Relaxed structures: amorphous SiO2/HfO2 with an oxide layer of 75% Ti and 25% U

Each slab has the added oxide between SiO2 below and HfO2 above. Learned potentials melted, quenched and relaxed it. DFT then relaxed only its middle, for up to 12 steps.

A slab (Hf24O114Si24Ti6U2), relaxed in r2SCAN:
170
Lattice="10.5 0 0 0 10.5 0 0 0 29" pbc="T T F"
O 4.267 8.167 5.04
O 5.078 5.465 5.093
O 4.216 2.88 5.168
O 3.462 0.288 5.282
O 9.48 2.924 5.48
O 6.843 3.628 5.532
O 1.594 2.156 5.562
Si 5.203 6.975 5.719
O 1.657 8.867 5.679
Si 3.172 1.799 5.839
Si 5.261 3.991 5.793
O 6.788 7.422 5.821
Si 3.259 9.254 5.79
O 10.28 0.239 5.915
O 8.656 5.58 6.002
Si 0.085 1.847 6.111
Si 8.335 3.964 6.107
O 9.494 8.159 6.051
Si 0.212 9.227 6.402
Si 8.275 7.118 6.483
O 4.516 6.729 7.159
O 3.427 1.845 7.45
O 4.916 3.97 7.405
O 3.715 9.208 7.36
O 0.013 2.103 7.713
O 8.313 3.641 7.687
O 0.502 9.185 8.021
O 8.092 7.309 8.103
Si 3.869 7.798 8.158
Si 4.4 2.756 8.379
O 10.407 6.645 8.445
Si 9.313 2.744 8.581
O 2.362 7.375 8.586
Si 9.613 8.048 8.595
O 5.733 1.923 8.774
O 8.336 1.538 9.023
O 1.782 4.816 8.98
Si 1.294 6.352 9.188
O 4.676 8.141 9.533
O 3.704 3.204 9.722
Si 6.913 1.451 9.766
O 9.119 8.723 9.944
O 9.921 3.295 10.004
O 6.889 10.355 10.13
Si 2.637 4.255 10.244
O 0.879 6.517 10.754
Si 8.101 9.568 10.875
O 3.268 5.513 11.029
O 6.905 2.437 11.077
Si 4.358 8.478 11.083
O 1.697 3.478 11.33
O 2.783 8.209 11.428
Si 0.07 3.22 11.498
O 9.037 0.154 11.563
O 4.535 10.017 11.552
O 5.209 7.433 12.018
O 7.49 8.636 12.02
O 4.696 3.434 12.263
O 0.131 1.862 12.374
O 9.913 4.344 12.448
Si 6.146 2.681 12.491
U 2.082 6.608 12.456
O 7.58 6.139 12.749
Si 6.671 7.465 12.759
Si 9.83 0.554 12.888
Si 4.416 0.345 12.954
O 3.168 1.386 13.02
O 5.793 1.204 13.084
Ti 3.249 3.194 13.326
O 10.362 7.024 13.415
O 0.278 9.835 13.44
O 2.321 4.953 13.461
O 6.954 3.477 13.648
Hf 9.078 5.459 13.806
O 2.127 7.86 14.038
O 8.787 0.918 14.054
O 4.367 9.845 14.215
O 6.428 7.81 14.319
Ti 0.417 8.426 14.584
O 4.383 3.537 14.773
O 1.923 2.855 15.066
Ti 5.545 9.031 15.336
O 10.112 4.187 15.465
O 7.747 5.196 15.542
Hf 6.337 3.687 15.581
O 9.783 6.717 15.748
Hf 8.431 0.619 15.933
O 9.776 9.389 15.933
Si 0.584 2.989 15.957
O 6.775 10.072 16.073
O 2.424 5.602 16.239
O 7.472 2.35 16.333
O 10.226 1.681 16.372
O 1.512 8.308 16.437
Hf 3.253 3.749 16.485
O 4.732 8.297 16.747
O 4.694 2.234 16.988
O 5.08 4.867 16.974
U 9.16 5.552 17.121
Si 2.033 6.889 17.064
O 1.28 3.228 17.456
Hf 10.454 8.908 17.794
O 0.689 6.68 18.037
O 1.058 0.193 18.118
O 8.786 7.528 18.126
O 9.028 0.208 18.193
O 7.58 5.213 18.172
O 3.121 7.074 18.309
Ti 10.345 1.725 18.386
O 9.354 3.419 18.364
O 3.47 3.729 18.547
O 3.912 0.057 18.577
Ti 4.731 1.847 18.726
Hf 4.699 8.587 18.677
Ti 4.879 5.114 18.811
O 6.391 1.342 19.2
O 5.684 6.752 19.283
O 6.504 9.07 19.369
O 5.866 3.787 19.502
O 1.019 8.765 19.674
Hf 2.254 0.041 19.794
Hf 7.87 3.642 19.772
Hf 7.638 7.231 19.783
Hf 7.781 0.074 19.852
O 0.967 1.904 19.88
Hf 2.053 3.646 19.968
Hf 1.891 6.932 19.991
O 0.922 5.213 20.146
O 3.504 1.857 20.331
O 8.785 1.855 20.348
O 3.518 5.4 20.353
O 8.558 5.424 20.405
O 3.472 8.771 20.358
O 8.787 8.834 20.408
O 2.333 0.105 22
O 7.583 0.102 22.001
O 2.333 3.603 22.002
O 7.581 3.604 22.002
O 2.333 7.104 22
O 7.583 7.1 22
O 4.861 0.104 22.201
O 10.113 0.101 22.2
O 4.861 3.607 22.201
O 10.111 3.598 22.201
O 4.862 7.105 22.199
O 10.112 7.102 22.198
Hf 9 1.85 22.486
Hf 3.75 1.855 22.485
Hf 3.75 5.356 22.486
Hf 9.001 5.351 22.485
Hf 3.75 8.853 22.485
Hf 9.001 8.852 22.485
Hf 1.089 0.1 23.588
Hf 6.336 0.102 23.588
Hf 1.087 3.599 23.588
Hf 6.335 3.604 23.589
Hf 1.086 7.1 23.587
Hf 6.338 7.102 23.587
O 10.443 1.849 24.013
O 2.384 1.851 23.958
O 5.19 1.856 24.013
O 7.631 1.852 23.957
O 2.385 5.354 23.959
O 5.193 5.356 24.012
O 7.635 5.355 23.96
O 10.444 5.35 24.01
O 2.384 8.852 23.958
O 5.192 8.853 24.012
O 7.633 8.855 23.957
O 10.443 8.85 24.012

A slab (Hf24O114Si24Ti6U2), relaxed in r2SCAN:
170
Lattice="10.5 0 0 0 10.5 0 0 0 29" pbc="T T F"
O 6.141 0.869 5.04
O 5.346 5.989 5.218
O 4.824 8.987 5.161
O 8.602 1.873 5.327
O 6.362 3.542 5.267
O 3.577 0.885 5.66
Si 7.016 2.098 5.667
Si 4.957 0.007 5.768
O 0.947 1.643 5.801
O 10.083 3.88 5.79
Si 5.143 7.518 5.828
O 1.465 5.712 5.894
O 9.335 6.486 5.851
Si 9.977 2.309 6.136
Si 5.979 4.816 6.196
Si 10.425 5.354 6.346
O 6.708 7.78 6.308
Si 2.174 0.802 6.481
O 1.809 9.721 6.453
Si 7.979 6.825 6.726
O 3.753 7.246 6.691
O 7.331 5.355 6.915
Si 2.366 6.455 7.045
O 6.782 2.084 7.279
O 5.356 10.391 7.366
O 5.014 4.557 7.477
O 1.222 7.476 7.59
O 9.706 1.882 7.682
Si 1.21 9.049 7.8
O 10.347 5.186 7.962
O 8.545 7.534 8.046
Si 6.513 0.741 8.137
O 2.41 1.189 8.077
O 10.334 9.829 8.075
O 2.702 5.34 8.172
O 7.905 10.429 8.155
Si 9.359 0.531 8.516
Si 4.13 4.897 8.793
O 2.14 9.266 9.087
Si 2.498 0.285 9.471
O 6.127 1.29 9.593
Si 10.293 5.221 9.572
Si 8.314 7.296 9.594
O 3.888 3.601 9.725
O 4.675 6.078 9.775
O 6.751 7.554 9.79
O 8.817 5.788 9.96
O 3.938 0.114 10.116
O 9.389 0.849 10.091
O 0.051 3.706 10.117
O 9.191 8.36 10.425
O 1.432 0.772 10.608
O 0.81 6.088 10.578
Si 5.191 0.83 10.822
Si 5.701 6.835 10.777
Si 10.453 0.72 11.289
Si 3.761 3.37 11.331
Si 0.607 3.421 11.608
O 4.529 2.007 11.692
O 2.187 3.337 11.733
O 6.58 5.879 11.744
O 5.16 7.992 11.772
O 6.087 10.414 11.761
Si 9.248 8.576 12.032
O 10.363 2.1 12.189
O 4.455 4.488 12.211
Si 0.685 6.211 12.222
O 10.095 9.96 12.227
O 10.496 4.644 12.589
O 7.746 8.6 12.607
Si 6.153 9.033 12.594
O 10.092 7.326 12.654
O 7.215 3.404 12.819
O 2.039 6.337 13.041
Ti 6.009 4.864 13.116
Ti 8.716 3.856 13.607
O 5.642 9.215 14.069
O 7.979 5.353 14.272
O 4.987 5.642 14.404
Ti 3.272 6.305 14.541
O 8.812 2.712 14.957
O 5.964 1.939 15.207
O 3.591 7.869 15.153
Ti 5.314 8.679 15.816
O 2.117 5.68 15.899
O 3.609 3.389 16.026
O 6.534 7.365 15.978
O 3.394 0.082 16.151
Hf 7.996 6.081 16.219
O 9.55 7.527 16.278
O 9.551 10.427 16.273
U 7.369 2.143 16.42
Ti 4.175 1.72 16.499
O 6.826 4.282 16.588
O 9.898 5.085 16.611
Ti 0.627 6.546 16.637
O 6.154 10.154 16.554
O 1.232 8.231 17.482
O 5.705 2.188 17.742
Hf 2.864 4.164 17.728
O 4.581 8.38 17.746
U 9.682 9.477 17.808
O 8.581 2.858 17.87
Hf 2.797 9.712 17.87
O 3.136 2.027 17.979
O 4.403 5.749 18.033
O 7.828 8.385 18.148
O 1.008 0.217 18.287
O 7.954 0.463 18.272
O 7.951 5.665 18.335
O 1.045 5.831 18.336
O 1.094 3.351 18.468
Hf 5.995 4.505 18.56
Hf 6.225 9.774 18.574
Hf 9.879 4.503 18.674
O 4.394 0.086 18.76
O 4.142 3.75 19.279
O 9.89 8.384 19.504
Hf 4.409 7.158 19.571
Hf 0.903 1.715 19.73
O 2.753 8.478 19.65
Hf 4.55 1.839 19.769
Hf 8.088 1.862 19.823
Hf 7.891 7.147 19.769
Hf 1.196 7.232 19.827
O 6.56 3.175 19.923
O 6.131 8.303 19.979
O 9.713 3.11 20.104
O 6.18 5.866 20.142
O 6.325 0.631 20.25
O 9.761 0.577 20.24
O 9.741 5.923 20.216
O 2.756 6.002 20.284
O 2.698 1.059 20.353
O 0.998 1.838 21.906
O 4.491 1.84 21.904
O 7.999 1.837 21.903
O 0.996 7.087 21.901
O 4.491 7.089 21.901
O 7.999 7.088 21.899
O 1.002 4.559 22.097
O 4.499 4.563 22.096
O 8.001 4.561 22.091
O 1 9.811 22.096
O 4.499 9.815 22.095
O 8.001 9.812 22.097
Hf 2.749 0.432 22.389
Hf 6.251 0.429 22.387
Hf 9.751 0.429 22.389
Hf 2.749 5.681 22.387
Hf 6.251 5.679 22.382
Hf 9.752 5.678 22.384
Hf 1 3.094 23.49
Hf 4.499 3.097 23.487
Hf 8.002 3.095 23.484
Hf 0.999 8.342 23.486
Hf 4.499 8.346 23.485
Hf 8 8.342 23.484
O 2.749 1.804 23.861
O 6.249 1.805 23.855
O 9.75 1.802 23.859
O 2.752 4.247 23.917
O 6.253 4.245 23.911
O 9.749 4.245 23.913
O 2.747 7.054 23.857
O 6.25 7.053 23.85
O 9.749 7.051 23.853
O 2.751 9.495 23.915
O 6.25 9.493 23.914
O 9.751 9.492 23.916

A slab (Hf24O114Si24Ti6U2), relaxed in r2SCAN:
170
Lattice="10.5 0 0 0 10.5 0 0 0 29" pbc="T T F"
O 1.266 4.502 5.042
O 9.204 5.132 5.219
O 0.423 7.21 5.151
O 2.024 1.841 5.368
O 6.231 4.824 5.407
O 1.295 9.807 5.436
O 7.524 7.031 5.476
Si 0.225 5.643 5.607
O 9.134 9.117 5.59
O 6.347 9.361 5.557
O 3.734 3.728 5.751
Si 7.704 5.474 5.814
Si 2.143 3.384 5.871
Si 0.193 8.676 5.876
Si 7.675 8.526 6.037
O 3.873 10.435 5.959
Si 2.305 0.413 6.101
Si 4.957 4.532 6.436
Si 5.14 9.681 6.632
O 4.251 5.845 7.074
O 0.579 5.734 7.201
O 1.551 3.405 7.413
O 7.866 5.01 7.362
O 4.654 8.32 7.372
O 0.396 8.59 7.467
O 2.048 0.667 7.685
O 5.615 3.677 7.652
O 7.579 8.41 7.663
O 5.914 10.472 7.834
O 7.849 2.363 8.102
Si 7.139 3.821 8.182
Si 4.088 7.032 8.162
Si 1.022 4.642 8.325
O 2.556 7.418 8.512
Si 7.001 9.549 8.657
Si 1.189 8.236 8.815
O 8.291 10.418 9.042
O 2.519 4.806 9.126
Si 1.369 0.726 9.156
O 10.356 1.444 9.199
Si 8.694 1.46 9.229
O 0.039 4.746 9.615
O 4.457 6.468 9.643
O 1.354 9.659 9.609
O 0.196 7.352 9.738
O 6.954 4.138 9.763
O 6.305 8.786 9.903
O 2.448 1.556 10.077
O 5.152 2.242 10.449
Si 3.268 5.566 10.375
O 7.948 1.917 10.608
Si 0.366 6.027 10.636
O 4.336 10.306 10.559
Si 6.627 2.893 10.76
Si 3.867 1.314 10.852
O 1.915 6.093 11.174
Si 5.395 9.258 11.162
O 4.16 4.906 11.585
O 9.833 5.955 11.856
O 4.534 8.172 11.993
O 6.597 3.375 12.276
O 6.462 9.851 12.258
O 3.544 1.409 12.443
O 7.767 7.239 12.954
O 0.082 9.371 13.024
Si 4.16 4.986 13.217
Si 9.004 6.229 13.216
Ti 7.031 8.785 13.612
O 3.273 3.721 13.692
O 3.42 6.319 13.731
Ti 3.936 8.041 13.746
Si 3.683 2.156 13.856
O 8.518 4.776 13.873
Ti 7.156 3.388 13.973
O 5.538 4.867 14.148
O 8.241 1.921 14.236
O 2.529 8.972 14.242
O 5.255 2.014 14.362
O 9.925 6.797 14.436
O 5.56 8.433 14.56
O 8.284 9.706 14.593
U 0.412 9.08 14.769
O 2.584 1.761 15.013
Si 8.57 0.695 15.265
O 10.095 0.55 15.749
O 0.559 3.65 15.85
O 6.952 3.529 15.864
U 9.472 4.899 16.06
Ti 5.694 1.811 16.23
Ti 5.428 4.841 16.154
Ti 2.317 3.037 16.292
O 7.414 0.841 16.442
O 4.236 3.438 16.375
O 7.871 5.922 16.49
O 4.363 6.155 16.52
O 0.717 8.718 16.472
O 4.451 0.664 16.56
O 0.377 6.035 16.632
O 2.107 2.106 17.81
O 5.884 2.097 18.168
O 2.336 4.719 18.225
O 5.864 4.774 18.189
O 9.31 2.023 18.27
O 9.339 4.689 18.254
O 2.35 7.288 18.377
O 5.883 7.274 18.401
O 9.292 10.021 18.36
O 2.322 10.171 18.426
Hf 0.471 0.741 18.535
O 9.345 7.208 18.472
O 5.865 10.086 18.497
Hf 4.115 0.695 18.566
Hf 7.62 0.797 18.633
Hf 4.079 6.195 18.587
Hf 0.654 6.189 18.68
Hf 7.578 6.18 18.682
O 3.992 2.325 19.814
Hf 9.329 3.384 19.825
Hf 2.311 3.477 19.8
Hf 5.813 3.469 19.776
O 0.643 2.274 19.943
Hf 2.349 8.729 19.873
Hf 5.849 8.674 19.907
Hf 9.338 8.683 19.892
O 7.541 2.314 20.052
O 4.087 7.597 20.114
O 4.111 4.844 20.241
O 7.568 4.828 20.242
O 0.623 7.611 20.172
O 7.593 7.571 20.198
O 0.585 4.828 20.264
O 0.531 10.134 20.277
O 4.079 10.094 20.331
O 7.634 10.104 20.336
O 2.336 3.709 21.966
O 5.84 3.7 21.969
O 9.336 3.704 21.966
O 2.331 8.955 21.966
O 5.837 8.951 21.971
O 9.328 8.954 21.969
O 2.336 0.979 22.168
O 5.837 0.976 22.174
O 9.334 0.979 22.17
O 2.334 6.231 22.152
O 5.833 6.225 22.16
O 9.331 6.228 22.156
Hf 0.583 5.114 22.444
Hf 4.082 5.112 22.45
Hf 7.583 5.109 22.45
Hf 0.583 10.365 22.455
Hf 4.084 10.365 22.462
Hf 7.585 10.362 22.463
Hf 2.333 7.695 23.545
Hf 5.834 7.692 23.55
Hf 9.332 7.693 23.548
Hf 5.838 2.447 23.556
Hf 9.338 2.45 23.554
Hf 2.337 2.45 23.552
O 0.585 3.739 23.917
O 4.083 3.738 23.922
O 7.588 3.737 23.924
O 0.579 8.984 23.92
O 4.079 8.983 23.924
O 7.582 8.981 23.93
O 0.587 1.299 23.983
O 4.086 1.298 23.988
O 7.588 1.296 23.991
O 0.584 6.543 23.972
O 4.081 6.543 23.976
O 7.583 6.541 23.976

A slab (Hf24O114Si24Ti6U2), relaxed in r2SCAN:
170
Lattice="10.5 0 0 0 10.5 0 0 0 30" pbc="T T F"
O 4.432 2.27 5.451
O 1.666 3.479 5.567
O 6.175 0.134 5.736
O 9.395 3.806 5.795
O 7.003 2.709 5.868
O 8.606 9.774 6.119
Si 5.783 1.675 6.178
Si 3.135 2.977 6.184
O 7.207 5.324 6.41
O 6.801 7.912 6.392
O 0.163 8.031 6.442
Si 0.353 3.848 6.519
Si 7.929 3.869 6.521
Si 7.053 9.508 6.562
O 0.58 0.2 6.676
O 3.737 4.37 6.749
O 2.503 6.864 6.895
Si 10.016 9.482 6.859
O 0.433 5.36 7.136
O 2.725 1.775 7.189
Si 6.63 6.561 7.297
Si 0.928 6.899 7.348
Si 3.577 5.791 7.494
O 5.041 6.431 7.586
Si 1.262 1.297 7.679
O 0.365 2.667 7.666
O 5.627 1.62 7.812
O 8.175 3.65 8.108
O 6.676 9.743 8.135
O 9.646 9.429 8.427
O 7.392 6.573 8.742
Si 6.426 0.661 8.87
O 2.892 5.455 8.926
O 0.65 7.372 8.904
O 1.536 0.612 9.107
O 7.923 1.244 9.132
Si 8.115 4.967 9.218
O 9.608 5.41 9.633
Si 8.982 10.384 9.628
O 5.341 0.455 10.105
Si 10.482 6.643 10.206
O 7.489 4.271 10.539
Si 2.723 5.517 10.505
O 8.028 9.559 10.644
O 10.257 0.073 10.663
Si 1.347 0.452 10.657
O 2.87 3.956 10.911
O 1.294 6.097 10.993
O 2.757 10.176 11.075
O 3.929 6.303 11.237
O 9.57 7.541 11.205
Si 4.32 0.191 11.35
O 1.341 1.807 11.507
Si 8.592 8.666 11.901
O 4.075 1.644 12.138
Si 7.415 4.483 12.17
O 6.357 5.705 12.236
O 5.012 9.664 12.374
U 2.58 2.957 12.64
Si 4.806 5.936 12.555
O 7.213 8.164 12.593
O 8.848 4.738 12.87
O 6.655 3.299 13.003
O 1.148 4.089 13.068
O 9.427 9.43 13.068
O 4.184 4.567 13.231
Si 5.802 8.566 13.272
O 4.822 7.274 13.473
O 0.655 1.037 13.959
Ti 5.402 3.215 14.345
Hf 10.079 4.655 14.473
O 3.417 2.554 14.698
O 6.093 9.146 14.743
O 0.592 6.278 14.803
U 10.163 10.33 14.873
O 6.059 1.72 15.125
O 8.655 1.274 15.588
O 0.833 3.412 15.64
O 5.553 4.409 15.658
O 8.613 4.755 15.778
O 1.652 8.523 15.765
O 9.332 9.153 15.888
Ti 2.232 2.482 16.096
Si 1.323 6.91 16.096
Si 7.173 1.324 16.231
Si 5.862 9.19 16.335
O 1.757 0.695 16.433
O 2.769 6.183 16.44
O 4.266 9.513 16.599
O 6.743 10.421 16.912
Ti 2.529 9.603 16.955
Hf 4.296 5.059 17.124
O 6.281 7.86 17.12
O 0.241 6.956 17.294
O 3.386 3.227 17.407
O 6.967 2.438 17.458
Hf 7.899 4.317 17.504
O 9.487 3.32 18.029
O 6.161 5.407 18.131
O 2.172 8.939 18.633
O 8.428 8.454 18.941
O 3.879 5.716 18.983
O 8.541 5.813 18.987
Hf 6.729 7.346 19.005
O 4.975 0.735 19.1
O 1.451 1.017 19.12
Hf 10.073 7.233 19.126
O 8.404 0.965 19.22
O 1.475 3.457 19.209
O 4.827 8.143 19.342
Ti 6.568 1.837 19.403
Hf 10.242 2.251 19.438
Hf 3.208 2.312 19.511
O 1.474 6.509 19.486
O 5.14 3.162 19.58
Ti 3.109 7.464 19.675
O 7.565 3.474 20.043
O 10.377 8.894 20.375
Hf 8.515 9.936 20.499
Hf 1.434 4.853 20.639
Hf 4.873 4.895 20.575
Hf 4.951 9.873 20.619
Hf 1.477 10.112 20.569
Ti 8.517 4.839 20.736
O 6.742 8.887 20.662
O 10.087 3.723 20.841
O 6.648 6 20.938
O 3.206 0.914 21.047
O 3.173 3.702 20.973
O 10.036 6.182 21.038
O 3.09 8.841 20.982
O 10.218 0.845 21.091
O 6.613 0.919 21.054
O 3.264 6.22 21.181
O 1.423 4.987 22.72
O 4.922 4.99 22.718
O 8.431 4.989 22.72
O 1.424 10.237 22.719
O 4.925 10.241 22.719
O 8.431 10.237 22.72
O 1.423 2.266 22.915
O 4.92 2.268 22.912
O 8.421 2.266 22.917
O 1.42 7.515 22.919
O 4.92 7.517 22.916
O 8.417 7.515 22.918
Hf 3.171 1.154 23.203
Hf 6.67 1.156 23.204
Hf 10.172 1.152 23.203
Hf 3.169 6.405 23.204
Hf 6.668 6.404 23.206
Hf 10.169 6.402 23.206
Hf 1.423 3.739 24.304
Hf 4.92 3.74 24.303
Hf 8.424 3.739 24.304
Hf 1.421 8.99 24.305
Hf 4.92 8.99 24.304
Hf 8.421 8.989 24.305
O 3.173 2.593 24.729
O 6.669 2.594 24.728
O 10.172 2.593 24.727
O 3.171 5.035 24.677
O 6.672 5.033 24.675
O 10.173 5.034 24.679
O 3.171 7.845 24.73
O 6.666 7.843 24.732
O 10.168 7.843 24.729
O 3.17 10.285 24.675
O 6.672 10.284 24.674
O 10.172 10.283 24.677

A slab (Hf24O114Si24Ti6U2), relaxed in r2SCAN:
170
Lattice="10.5 0 0 0 10.5 0 0 0 30" pbc="T T F"
O 7.487 4.775 5.491
O 4.785 4.361 5.601
O 6.222 2.207 5.763
O 9.976 4.324 5.925
O 2.153 3.563 5.96
Si 6.265 3.812 6.049
O 9.567 6.902 5.956
O 1.538 8.068 6.176
O 0.274 1.742 6.25
Si 8.825 5.439 6.254
O 9.984 9.557 6.345
O 6.051 10.086 6.323
O 8.296 1.01 6.417
Si 0.625 3.317 6.495
Si 3.409 4.463 6.483
O 2.889 5.972 6.505
O 4.306 8.141 6.58
Si 6.728 1.001 6.747
Si 10.488 8.053 6.694
Si 9.77 0.587 6.838
Si 2.859 7.511 6.945
Si 5.507 8.925 7.326
O 6.395 3.799 7.67
O 8.242 5.737 7.74
O 6.797 7.999 7.764
O 0.604 3.731 8.049
O 3.838 4.085 8.017
O 0.049 7.833 8.346
O 9.853 0.628 8.445
O 6.477 1.127 8.375
O 2.609 7.785 8.529
Si 7.15 6.618 8.558
O 4.895 9.647 8.645
Si 5.287 4.387 8.679
O 5.663 5.964 8.746
Si 1.272 8.051 9.379
Si 5.536 0.377 9.495
Si 0.938 3.148 9.584
Si 10.459 0.218 9.866
O 2.507 3.247 9.941
O 1.144 9.593 9.888
O 7.739 7.23 9.978
O 4.356 1.338 10.084
O 5.17 3.762 10.146
O 0.593 1.664 10.218
O 0.05 4.123 10.511
Si 3.916 2.821 10.603
O 1.186 6.949 10.55
O 9.197 10.095 10.688
O 6.381 10.285 10.77
Ti 8.3 8.556 11.145
O 9.672 7.814 11.941
Si 0.539 6.947 12.037
Si 10.476 4.004 12.12
O 3.768 3.144 12.182
O 9.197 3.146 12.567
O 0.036 5.531 12.628
Ti 6.298 0.107 12.652
O 4.757 0.919 12.834
O 1.24 3.232 12.757
O 7.34 8.765 12.793
O 1.645 7.594 12.99
O 7.481 1.318 13.211
Si 2.713 3.511 13.338
O 2.425 10.076 13.417
Si 8.693 2.223 13.799
O 2.857 5.03 13.854
O 5.697 9.622 14.301
O 9.806 1.168 14.35
Si 6.863 8.454 14.366
U 3.61 0.435 14.572
O 6.344 6.923 14.563
Ti 1.802 8.415 14.592
O 2.885 2.567 14.656
O 0.217 9.199 14.874
O 8.291 3.232 14.981
Si 2.839 5.544 15.4
Si 10.463 0.188 15.454
O 7.922 8.752 15.528
O 1.995 6.898 15.559
O 3.256 9.199 15.671
O 1.438 0.8 15.832
O 4.379 5.686 15.852
Si 5.723 6.532 16.041
O 4.434 0.896 16.248
O 2.14 4.513 16.408
Hf 1.662 2.655 16.681
O 5.383 7.974 16.684
O 9.6 0.042 16.832
O 9.636 5.133 16.882
U 8.217 3.902 16.987
O 6.683 2.964 17.105
O 6.708 5.75 17.061
Ti 4.834 9.626 17.124
O 10.277 2.546 17.198
Ti 8.462 8.912 17.309
O 9.86 7.852 17.361
O 6.466 10.264 17.546
O 2.001 2.163 18.545
Hf 10.287 6.341 18.637
Hf 10.127 1.045 18.711
O 7.685 7.798 18.692
O 4.103 9.751 18.797
O 8.307 2.236 18.858
O 1.535 7.408 18.883
O 1.293 4.904 19.042
O 8.571 10.168 19.036
O 4.763 4.731 19.132
O 8.342 4.996 19.07
O 4.729 7.216 19.077
Hf 6.717 0.957 19.224
O 4.768 1.689 19.217
O 1.288 10.35 19.192
Hf 6.459 6.123 19.319
Hf 3.05 6.105 19.477
Ti 3.044 0.865 19.593
O 9.92 7.482 20.286
O 10.253 2.255 20.351
Hf 8.286 8.718 20.531
Hf 1.204 8.759 20.494
Hf 4.837 3.333 20.56
Hf 1.286 3.543 20.557
Hf 8.402 3.544 20.558
Hf 4.741 8.624 20.556
O 6.658 2.348 20.752
O 6.475 10.084 20.755
O 2.977 2.239 20.86
O 3.006 7.537 20.907
O 6.521 7.515 20.863
O 3.031 4.787 21.031
O 6.597 4.816 20.972
O 3.071 10.082 21.026
O 10.079 4.697 21.073
O 10.026 9.883 21.096
O 1.295 3.63 22.671
O 4.798 3.627 22.669
O 8.293 3.629 22.668
O 1.3 8.88 22.675
O 4.793 8.879 22.669
O 8.294 8.878 22.671
O 1.295 0.908 22.867
O 4.793 0.907 22.868
O 8.295 0.905 22.865
O 1.296 6.158 22.865
O 4.796 6.156 22.863
O 8.296 6.157 22.866
Hf 3.045 5.044 23.151
Hf 6.544 5.044 23.152
Hf 10.045 5.045 23.153
Hf 3.044 10.293 23.157
Hf 6.543 10.294 23.153
Hf 10.045 10.295 23.156
Hf 1.295 2.381 24.255
Hf 4.795 2.381 24.256
Hf 8.294 2.382 24.253
Hf 1.297 7.629 24.257
Hf 4.796 7.63 24.253
Hf 8.296 7.63 24.256
O 3.046 3.676 24.627
O 6.545 3.678 24.629
O 10.042 3.677 24.627
O 3.048 8.925 24.633
O 6.542 8.927 24.628
O 10.044 8.926 24.631
O 3.043 1.234 24.682
O 6.545 1.235 24.678
O 10.044 1.236 24.68
O 3.047 6.483 24.678
O 6.546 6.485 24.677
O 10.046 6.484 24.68
